Relaxed structures: I4/mmm Ba2ZrO4(001) on F-43m InAs(110)

6 cells of Ba2ZrO4(001) on 4 of InAs(110), with [1-10] along [001]; the film is strained by +2.9% and −2.9% in the plane and +0.3% along its normal. The learned potential PET-MAD placed the film on the substrate, for up to three pairs of terminations. DFT then relaxed up to 6 Å on each side of the interface, with the rest of the substrate held and the rest of the film rigid, and the same atoms of each slab alone.

The interface (44 As, 36 Ba, 44 In, 72 O and 18 Zr atoms), relaxed in r2SCAN+rVV10:
214
Lattice="0 6.0877 0 -17.2187 0 0 0 0 56" pbc="T T F"
As -15.061 1.722 6.819
As -10.756 1.722 6.819
As -6.452 1.722 6.819
As -2.147 1.722 6.819
In -17.216 0.433 7.551
In -12.911 0.433 7.551
In -8.607 0.433 7.551
In -4.302 0.433 7.551
In -15.057 3.034 9.13
In -10.752 3.034 9.13
In -6.447 3.034 9.13
In -2.143 3.034 9.13
As -17.21 4.554 9.253
As -12.905 4.554 9.253
As -8.6 4.554 9.253
As -4.296 4.554 9.253
As -15.062 1.553 11.346
As -10.758 1.553 11.346
As -6.453 1.553 11.346
As -2.148 1.553 11.346
In -17.215 0.021 11.405
In -12.911 0.021 11.405
In -8.606 0.021 11.405
In -4.301 0.021 11.405
In -15.066 3.044 13.522
In -10.762 3.044 13.522
In -6.457 3.044 13.522
In -2.152 3.044 13.522
As -12.914 4.566 13.522
As -8.609 4.566 13.522
As -4.305 4.566 13.522
As 0 4.566 13.522
In -12.914 0 15.674
In -8.609 0 15.674
In -4.305 0 15.674
In 0 0 15.674
As -15.066 1.522 15.674
As -10.762 1.522 15.674
As -6.457 1.522 15.674
As -2.152 1.522 15.674
In -15.066 3.044 17.827
In -10.762 3.044 17.827
In -6.457 3.044 17.827
In -2.152 3.044 17.827
As -12.914 4.566 17.827
As -8.609 4.566 17.827
As -4.305 4.566 17.827
As 0 4.566 17.827
In -12.914 0 19.979
In -8.609 0 19.979
In -4.305 0 19.979
In 0 0 19.979
As -15.066 1.522 19.979
As -10.762 1.522 19.979
As -6.457 1.522 19.979
As -2.152 1.522 19.979
In -15.066 3.044 22.131
In -10.762 3.044 22.131
In -6.457 3.044 22.131
In -2.152 3.044 22.131
As -12.914 4.566 22.131
As -8.609 4.566 22.131
As -4.305 4.566 22.131
As 0 4.566 22.131
In -0.002 0.064 24.19
In -12.882 0.017 24.255
In -4.34 0.015 24.257
As -15.044 1.538 24.28
As -10.728 1.538 24.303
As -6.494 1.538 24.303
As -2.179 1.537 24.281
In -8.611 6.026 24.375
As -0.004 4.517 26.267
In -15.037 3.059 26.448
In -2.188 3.057 26.449
As -12.854 4.518 26.38
As -4.37 4.518 26.386
In -10.643 3.01 26.511
In -6.58 3.008 26.513
As -8.612 4.675 26.689
In -0.003 0.416 27.871
In -12.921 0.405 28.055
In -4.303 0.403 28.067
As -15.11 1.665 28.7
As -2.114 1.667 28.703
As -10.833 1.761 28.804
As -6.396 1.759 28.805
In -8.617 0.26 28.938
O -8.624 5.9 30.983
Ba -8.63 3.325 31.556
Ba -14.373 3.358 31.634
Ba -2.894 3.357 31.632
O -0.021 3.615 31.646
Ba -11.551 0.113 31.693
Ba -5.717 0.113 31.695
Ba -0.022 0.157 31.684
O -11.622 3.594 31.66
O -5.647 3.593 31.662
O -14.293 6.022 31.653
O -2.977 6.022 31.65
O -10.04 1.736 33.41
O -7.226 1.737 33.414
O -15.806 1.751 33.53
O -1.461 1.752 33.527
O -12.924 1.755 33.609
O -4.342 1.755 33.609
Zr -11.509 3.281 33.643
Zr -5.756 3.281 33.645
Zr -14.375 0.221 33.684
Zr -2.89 0.221 33.682
Zr -0.023 3.287 33.657
O -10.033 4.832 33.668
O -7.231 4.833 33.673
Zr -8.633 0.251 33.764
O -15.804 4.808 33.84
O -1.461 4.809 33.835
O -12.918 4.805 33.912
O -4.347 4.804 33.912
Ba -11.56 0.301 35.674
Ba -5.705 0.301 35.674
Ba -0.024 0.297 35.676
O -8.634 0.398 35.745
Ba -14.39 3.224 35.665
Ba -2.874 3.224 35.665
Ba -8.633 3.273 35.656
O -14.364 0.431 35.829
O -2.9 0.43 35.827
O -11.371 3.109 35.798
O -5.894 3.109 35.8
O -0.025 3.101 35.807
O -11.503 0.242 38.288
O -5.763 0.242 38.288
O -0.024 0.242 38.288
O -14.373 3.286 38.288
O -8.633 3.286 38.288
O -2.894 3.286 38.288
Ba -14.372 0.245 38.42
Ba -8.632 0.245 38.42
Ba -2.893 0.245 38.42
Ba -11.502 3.289 38.42
Ba -5.763 3.289 38.42
Ba -0.023 3.289 38.42
Zr -11.503 0.244 40.409
Zr -5.763 0.244 40.409
Zr -0.024 0.244 40.409
O -15.806 1.764 40.411
O -12.938 1.766 40.408
O -10.067 1.764 40.411
O -7.198 1.766 40.408
O -4.327 1.764 40.411
O -1.459 1.766 40.408
Zr -14.372 3.288 40.409
Zr -8.633 3.288 40.409
Zr -2.893 3.288 40.409
O -15.808 4.81 40.408
O -12.937 4.808 40.411
O -10.068 4.81 40.408
O -7.197 4.808 40.411
O -4.329 4.81 40.408
O -1.457 4.808 40.411
Ba -14.372 0.245 42.399
Ba -8.632 0.245 42.399
Ba -2.893 0.245 42.399
Ba -11.502 3.289 42.399
Ba -5.763 3.289 42.399
Ba -0.023 3.289 42.399
O -11.503 0.245 42.532
O -5.763 0.245 42.532
O -0.024 0.245 42.532
O -14.372 3.288 42.532
O -8.633 3.288 42.532
O -2.893 3.288 42.532
O -14.376 0.246 45.001
O -8.637 0.246 45.001
O -2.897 0.246 45.001
O -11.507 3.29 45.001
O -5.767 3.29 45.001
O -0.027 3.29 45.001
Ba -11.503 0.247 45.141
Ba -5.763 0.247 45.141
Ba -0.024 0.247 45.141
Ba -14.372 3.291 45.141
Ba -8.633 3.291 45.141
Ba -2.893 3.291 45.141
O -15.814 1.763 47.146
O -12.941 1.767 47.147
O -10.074 1.763 47.146
O -7.201 1.767 47.147
O -4.334 1.763 47.146
O -1.461 1.767 47.147
O -15.81 4.811 47.147
O -12.944 4.807 47.146
O -10.071 4.811 47.147
O -7.204 4.807 47.146
O -4.331 4.811 47.147
O -1.465 4.807 47.146
Zr -14.373 0.246 47.152
Zr -8.634 0.246 47.152
Zr -2.894 0.246 47.152
Zr -11.503 3.29 47.152
Zr -5.764 3.29 47.152
Zr -0.024 3.29 47.152
Ba -11.498 0.25 49.102
Ba -5.759 0.25 49.102
Ba -0.019 0.25 49.102
Ba -14.368 3.294 49.102
Ba -8.629 3.294 49.102
Ba -2.889 3.294 49.102
O -14.378 0.241 49.218
O -8.639 0.241 49.218
O -2.899 0.241 49.218
O -11.509 3.285 49.218
O -5.769 3.285 49.218
O -0.029 3.285 49.218

The strained slab of I4/mmm Ba2ZrO4(001) alone (36 Ba, 72 O and 18 Zr atoms), relaxed in r2SCAN+rVV10:
126
Lattice="0 6.0877 0 -17.2187 0 0 0 0 30.72" pbc="T T F"
Ba -11.506 0.358 6.65
Ba -5.763 0.357 6.65
Ba -0.022 0.359 6.65
O -14.373 0.501 6.555
O -8.633 0.502 6.554
O -2.898 0.503 6.554
O -11.507 3.026 6.555
O -5.764 3.026 6.556
O -0.023 3.025 6.555
Ba -8.633 3.173 6.65
Ba -2.895 3.173 6.65
Ba -14.373 3.175 6.65
O -15.81 4.81 8.488
O -12.941 4.806 8.489
O -10.071 4.811 8.487
O -7.201 4.807 8.488
O -4.331 4.81 8.489
O -1.461 4.807 8.486
Zr -14.373 0.241 8.613
Zr -8.634 0.241 8.611
Zr -2.894 0.241 8.611
Zr -11.504 3.29 8.612
Zr -5.764 3.289 8.613
Zr -0.025 3.29 8.611
O -15.807 1.766 8.735
O -12.937 1.763 8.737
O -10.067 1.767 8.734
O -7.198 1.763 8.736
O -4.328 1.766 8.737
O -1.459 1.764 8.734
Ba -11.502 0.196 10.621
Ba -5.764 0.195 10.621
Ba -0.025 0.196 10.62
Ba -14.373 3.337 10.621
Ba -8.634 3.336 10.621
Ba -2.894 3.336 10.621
O -14.375 0.08 10.745
O -8.636 0.081 10.744
O -2.893 0.08 10.744
O -11.503 3.447 10.744
O -5.765 3.449 10.745
O -0.026 3.447 10.743
O -11.504 0.242 13.231
O -5.764 0.242 13.231
O -0.025 0.242 13.231
O -14.374 3.285 13.231
O -8.634 3.285 13.231
O -2.894 3.285 13.231
Ba -14.373 0.244 13.363
Ba -8.633 0.244 13.363
Ba -2.894 0.244 13.363
Ba -11.503 3.288 13.363
Ba -5.763 3.288 13.363
Ba -0.024 3.288 13.363
Zr -11.503 0.243 15.353
Zr -5.764 0.243 15.353
Zr -0.024 0.243 15.353
O -15.807 1.764 15.354
O -12.939 1.765 15.352
O -10.068 1.764 15.354
O -7.199 1.765 15.352
O -4.328 1.764 15.354
O -1.46 1.765 15.352
Zr -14.373 3.287 15.353
Zr -8.634 3.287 15.353
Zr -2.894 3.287 15.353
O -15.809 4.809 15.352
O -12.937 4.807 15.354
O -10.069 4.809 15.352
O -7.198 4.807 15.354
O -4.33 4.809 15.352
O -1.458 4.807 15.354
Ba -14.373 0.244 17.343
Ba -8.633 0.244 17.343
Ba -2.894 0.244 17.343
Ba -11.503 3.288 17.343
Ba -5.763 3.288 17.343
Ba -0.024 3.288 17.343
O -11.503 0.244 17.475
O -5.764 0.244 17.475
O -0.024 0.244 17.475
O -14.373 3.288 17.475
O -8.634 3.288 17.475
O -2.894 3.288 17.475
O -14.377 0.245 19.945
O -8.637 0.245 19.945
O -2.898 0.245 19.945
O -11.507 3.289 19.945
O -5.768 3.289 19.945
O -0.028 3.289 19.945
Ba -11.503 0.246 20.085
Ba -5.764 0.246 20.085
Ba -0.024 0.246 20.085
Ba -14.373 3.29 20.085
Ba -8.634 3.29 20.085
Ba -2.894 3.29 20.085
Zr -14.374 0.245 22.095
Zr -8.634 0.245 22.095
Zr -2.895 0.245 22.095
O -15.814 1.762 22.09
O -12.941 1.767 22.091
O -10.075 1.762 22.09
O -7.202 1.767 22.091
O -4.335 1.762 22.09
O -1.462 1.767 22.091
Zr -11.504 3.289 22.095
Zr -5.765 3.289 22.095
Zr -0.025 3.289 22.095
O -15.811 4.81 22.091
O -12.944 4.806 22.09
O -10.072 4.81 22.091
O -7.205 4.806 22.09
O -4.332 4.81 22.091
O -1.465 4.806 22.09
Ba -11.499 0.249 24.045
Ba -5.76 0.249 24.045
Ba -0.02 0.249 24.045
Ba -14.369 3.293 24.045
Ba -8.629 3.293 24.045
Ba -2.89 3.293 24.045
O -14.379 0.24 24.161
O -8.64 0.24 24.161
O -2.9 0.24 24.161
O -11.509 3.284 24.161
O -5.77 3.284 24.161
O -0.03 3.284 24.161
